Relaxed crystal structures

BiRhSe (P213), relaxed in r2SCAN:
{"group": "P2_13", "cell": {"a": 6.34}, "sites": [["Bi", "4a", 0.3709, 0.3709, 0.3709], ["Rh", "4a", 0.0127, 0.0127, 0.0127], ["Se", "4a", 0.6219, 0.6219, 0.6219]]}

IrPSe (Pca21), relaxed in r2SCAN:
{"group": "Pca2_1", "cell": {"a": 5.826, "b": 5.873, "c": 5.806}, "sites": [["Ir", "4a", 0.9845, 0.2691, 0], ["Se", "4a", 0.6135, 0.8595, 0.6059], ["P", "4a", 0.3837, 0.6258, 0.3775]]}

IrSeI (F-43m), relaxed in r2SCAN:
{"group": "F-43m", "cell": {"a": 10.957}, "sites": [["Ir", "16e", 0.3821, 0.3821, 0.3821], ["Se", "16e", 0.6051, 0.6051, 0.6051], ["I", "16e", 0.1303, 0.1303, 0.1303]]}

MoSeI (F-43m), relaxed in r2SCAN:
{"group": "F-43m", "cell": {"a": 10.617}, "sites": [["Mo", "16e", 0.4055, 0.4055, 0.4055], ["Se", "16e", 0.6322, 0.6322, 0.6322], ["I", "16e", 0.1276, 0.1276, 0.1276]]}

PSeS (Fdd2), relaxed in r2SCAN:
{"group": "Fdd2", "cell": {"a": 26.172, "b": 10.067, "c": 4.977}, "sites": [["P", "16b", 0.092, 0.9231, 0], ["S", "16b", 0.0966, 0.1332, 0.9706], ["Se", "16b", 0.0226, 0.9015, 0.6942]]}

AsSeS (Fdd2), relaxed in r2SCAN:
{"group": "Fdd2", "cell": {"a": 26.791, "b": 6.273, "c": 9.892}, "sites": [["As", "16b", 0.0896, 0.0517, 0], ["S", "16b", 0.0948, 0.3672, 0.1075], ["Se", "16b", 0.0203, 0.1644, 0.8616]]}

AsSeS (P3121), relaxed in r2SCAN:
{"group": "P3_121", "cell": {"a": 9.102, "c": 7.546}, "sites": [["As", "6c", 0.5031, 0.7151, 0.1881], ["S", "6c", 0.2952, 0.7875, 0.2228], ["Se", "6c", 0.7705, 0.9812, 0.1791]]}

AsSeS (P3121), relaxed in r2SCAN:
{"group": "P3_121", "cell": {"a": 8.874, "c": 7.934}, "sites": [["As", "6c", 0.5092, 0.724, 0.1853], ["Se", "6c", 0.2651, 0.7797, 0.2173], ["S", "6c", 0.7582, 0.9887, 0.2035]]}

AsSeS (I212121), relaxed in r2SCAN:
{"group": "I2_12_12_1", "cell": {"a": 14.528, "b": 5.223, "c": 9.633}, "sites": [["As", "8d", 0.1763, 0.2328, 0.1233], ["S", "4a", 0.0783, 0, 0.25], ["S", "4b", 0.25, 0.9188, 0], ["Se", "8d", 0.0598, 0.397, 0.9625]]}
